Relaxed surfaces of Sr2Pt7AlAs3 (I-4m2)

Miller indices refer to the conventional cell with roughly a = 4.2 Å, c = 28.0 Å. A slab's termination, or an adsorbate's site, needn't be the most stable one. Unless it was free, the lattice is the bulk crystal's, which may come from another functional.

A (116) slab (5 Al, 15 As, 35 Pt and 10 Sr atoms), relaxed in r2SCAN with the first 17 atoms held:
65
Lattice="5.8723 0 0 0 16.5518 0 0 0 26.8375" pbc="T T F"
Pt 2.936 3.271 11.485
As 2.936 9.098 11.68
As 0 16.193 12.672
Pt 0 5.468 12.867
Pt 1.468 14.163 13.13
Pt 4.404 14.21 13.16
Sr 2.936 0.743 13.364
As 4.404 3.588 13.419
Al 0 11.864 13.419
Pt 2.936 11.864 13.419
Sr 2.936 6.434 13.473
Pt 4.404 9.518 13.678
Pt 1.468 9.566 13.708
Pt 0 1.708 13.971
As 0 7.535 14.166
As 2.936 14.63 15.158
Pt 2.936 3.906 15.352
As 0.038 2.668 7.605
Pt 5.644 8.832 8.021
Sr 2.943 3.896 8.202
As 4.492 6.749 8.26
Sr 2.849 9.825 8.343
Pt 1.355 0.718 8.385
Pt 4.501 0.827 8.422
Pt 3.024 15.055 8.508
Al 5.815 15 8.702
Pt 0.031 4.839 8.797
Pt 4.304 12.794 8.884
Pt 1.569 12.89 8.94
As 0.011 10.949 9.07
As 2.907 1.206 10.213
Pt 2.956 7.083 10.194
Pt 1.482 15.692 10.744
As 1.457 5.171 10.805
Pt 4.371 15.723 10.771
Sr 5.855 2.387 10.86
Sr 0 8.017 10.909
Al 2.963 13.337 11.064
Pt 5.829 13.358 11.076
Pt 1.42 11.025 11.218
Pt 4.424 11.029 11.209
Pt 1.42 12.703 15.619
Pt 4.424 12.699 15.628
Al 2.963 10.391 15.773
Pt 5.829 10.37 15.761
Sr 0 15.711 15.929
As 1.457 2.005 16.032
Sr 5.855 4.79 15.977
Pt 1.482 8.036 16.094
Pt 4.371 8.005 16.066
Pt 2.956 0.093 16.643
As 2.907 5.97 16.625
As 0.011 12.779 17.768
Pt 1.569 10.838 17.898
Pt 0.031 2.337 18.04
Pt 4.304 10.934 17.953
Al 5.815 8.728 18.135
Pt 3.024 8.673 18.329
Pt 4.501 6.349 18.416
Pt 1.355 6.458 18.452
Sr 2.849 13.903 18.495
As 4.492 0.428 18.577
Sr 2.943 3.281 18.635
Pt 5.644 14.897 18.817
As 0.038 4.509 19.232

A (118) slab (5 Al, 15 As, 35 Pt and 10 Sr atoms), relaxed in r2SCAN with the first 24 atoms held:
65
Lattice="5.8723 0 0 2.9362 18.2841 0 0 0 26.119" pbc="T T F"
As 1.468 4.427 11.227
Pt 2.936 2.489 11.519
Sr 5.872 7.239 11.668
As 2.936 17.016 12.201
Pt 4.404 10.31 12.326
Pt 7.34 10.266 12.29
Al 2.936 12.626 12.352
Pt 5.872 12.626 12.352
Pt 4.404 14.943 12.378
Pt 7.34 14.986 12.414
As 2.936 8.236 12.504
Sr 5.872 18.013 13.036
Pt 5.872 4.479 13.186
As 4.404 2.541 13.477
Pt 5.872 0.603 13.769
Sr 2.936 5.353 13.918
Pt 4.404 8.38 14.54
As 5.872 15.13 14.451
Pt 1.468 8.424 14.577
Pt 2.936 10.74 14.603
Al 5.872 10.74 14.603
Pt 7.34 13.056 14.629
Pt 4.404 13.1 14.665
As 5.872 6.35 14.754
As 5.856 2.417 7.596
As 2.913 12.275 7.909
Pt 5.808 16.453 7.926
Pt 1.357 0.44 8.114
Pt 4.497 14.162 8.076
Pt 7.277 14.238 8.057
Al 3.001 16.328 8.118
Pt 4.519 0.414 8.156
Sr 2.889 3.508 8.351
As 4.42 6.239 8.824
Pt 5.668 8.266 8.902
Sr 2.825 9.212 9.128
Pt 5.888 4.344 9.17
As 2.928 0.613 9.978
Pt 4.32 12.083 10.069
Pt 7.384 12.124 10.061
As 5.867 10.222 10.204
Al 5.876 14.376 10.236
Pt 7.311 16.76 10.211
Pt 2.937 14.429 10.252
Pt 4.429 16.828 10.271
Sr 5.862 1.662 10.784
Pt 2.956 6.425 10.815
Sr 2.942 16.03 15.364
Pt 2.962 2.637 15.539
As 1.55 0.605 15.695
Pt 5.931 16.886 16.209
Sr 5.856 3.403 16.293
Pt 1.572 6.473 16.625
Pt 4.294 6.478 16.659
Al 2.966 8.841 16.679
Pt 4.516 11.02 16.782
Pt 7.243 11.006 16.794
As 2.919 12.904 16.771
Pt 5.857 8.756 16.857
As 2.932 4.495 17.235
Pt 5.911 0.286 17.503
Sr 5.741 13.935 17.676
Pt 2.662 14.84 18.112
As 7.333 16.9 18.327
Sr 2.933 1.262 18.364

A (001) slab (1 Al, 3 As, 7 Pt and 2 Sr atoms), relaxed in r2SCAN with the first 4 atoms held:
13
Lattice="4.1524 0 0 0 4.1524 0 0 0 28.112" pbc="T T F"
Sr 2.076 2.076 12.576
As 0 0 13.877
Pt 0 2.076 15.296
Pt 2.076 0 15.353
Sr 0 0 7.836
Pt 2.076 2.076 8.895
As 2.076 0 10.113
Pt 0 0 11.407
Pt 0 0 17.133
Al 2.076 2.076 17.221
Pt 2.076 0 18.967
Pt 0 2.076 18.969
As 0 0 20.387

A (101) slab (3 Al, 9 As, 21 Pt and 6 Sr atoms), relaxed in r2SCAN with the first 13 atoms held:
39
Lattice="4.1524 0 0 -2.0762 14.1662 0 0 0 27.175" pbc="T T F"
Pt 2.076 7.302 11.808
As 2.076 9.717 12.165
Pt 0 11.121 12.373
Pt 2.076 12.949 12.644
Pt 2.076 0.556 12.907
As 0 2.015 13.123
Pt 0 4.43 13.481
As 2.076 5.714 13.671
Sr 0 8.126 14.028
Pt 2.076 10.872 14.435
Al 0 12.645 14.698
Pt 0 0.307 14.969
Sr 2.076 2.998 15.368
Pt 2.076 8.199 7.849
As 2.076 10.62 7.88
Pt 0 11.725 8.566
As 0 2.519 8.795
Pt 2.076 13.566 8.845
Pt 2.076 1.266 9.074
Pt 0 5.034 9.071
As 2.076 6.342 9.398
Sr 0 8.806 9.848
Pt 2.076 11.395 10.387
Al 0 13.292 10.653
Pt 0 1.015 10.941
Sr 2.076 3.697 11.123
Pt 2.076 6.583 16.082
As 2.076 9.059 16.439
Pt 0 10.471 16.404
Pt 2.076 12.363 16.521
Pt 0 14.13 16.943
As 0 1.339 17.343
Pt 0 3.703 17.975
As 2.076 5.008 18.076
Sr 0 7.412 18.277
Pt 2.076 10.602 18.49
Al 0 12.04 18.694
Pt 2.076 13.503 18.913
Sr 2.076 1.84 19.572
